Relaxed point defects in MgSi (P21/m)

Each is one defect in a periodic cell, named by the atoms that it adds and removes. Nearby atoms may have rearranged, and its site needn't be the most stable one. Unless it was free, the lattice is the bulk crystal's, which may come from another functional.

Sc in place of one Mg atom (Mg35ScSi36), relaxed in r2SCAN:
72
Lattice="10.3334 0 -0.0224 0 10.8256 0 8.7869 21.6512 12.1534" pbc="T T T"
Mg 8.983 2.724 0.612
Mg 8.947 6.315 0.624
Mg 8.983 9.906 0.612
Mg 3.795 2.768 0.702
Mg 3.774 6.315 0.654
Mg 3.795 9.862 0.702
Si 1.17 6.315 1.505
Si 6.352 6.315 1.511
Si 6.371 9.916 1.513
Si 6.371 13.539 1.513
Si 1.19 9.894 1.567
Si 1.19 13.562 1.567
Si 2.389 4.535 2.531
Si 7.56 4.519 2.503
Si 2.389 8.095 2.531
Si 7.56 8.111 2.503
Si 2.394 11.728 2.519
Si 7.563 11.728 2.496
Mg 10.117 11.728 3.34
Mg 4.955 8.111 3.364
Mg 10.109 8.097 3.352
Mg 4.959 11.728 3.357
Mg 4.955 15.345 3.364
Mg 10.109 15.359 3.352
Mg 7.54 9.916 4.705
Mg 12.703 9.9 4.677
Mg 7.54 13.539 4.705
Mg 12.703 13.555 4.677
Mg 7.529 17.141 4.721
Mg 12.697 17.141 4.715
Si 4.99 13.539 5.579
Si 10.153 13.537 5.58
Si 4.964 17.141 5.612
Si 10.142 17.141 5.598
Si 4.99 20.742 5.579
Si 10.153 20.744 5.58
Si 8.972 11.728 6.542
Si 14.13 11.728 6.5
Si 14.11 15.322 6.534
Si 14.11 18.959 6.534
Si 8.961 15.329 6.561
Si 8.961 18.952 6.561
Mg 6.397 15.329 7.435
Mg 11.562 15.322 7.441
Mg 6.397 18.952 7.435
Mg 11.562 18.959 7.441
Mg 6.411 22.553 7.421
Mg 11.58 22.553 7.422
Mg 14.157 17.141 8.748
Mg 8.992 17.141 8.793
Mg 9.011 20.782 8.827
Mg 14.17 20.751 8.771
Mg 9.011 24.325 8.827
Mg 14.17 24.355 8.771
Si 16.7 17.141 9.574
Si 16.725 20.763 9.605
Si 16.725 24.344 9.605
Si 11.556 27.966 9.616
Si 11.57 20.792 9.667
Si 11.57 24.315 9.667
Si 12.768 18.939 10.591
Si 17.928 18.938 10.559
Si 17.996 22.553 10.59
Si 12.768 26.168 10.591
Si 17.928 26.169 10.559
Si 12.802 22.553 10.663
Mg 15.374 22.553 11.443
Mg 15.34 26.165 11.427
Mg 15.34 29.767 11.427
Mg 10.148 26.133 11.455
Mg 10.148 29.799 11.455
Sc 10.19 22.553 11.637
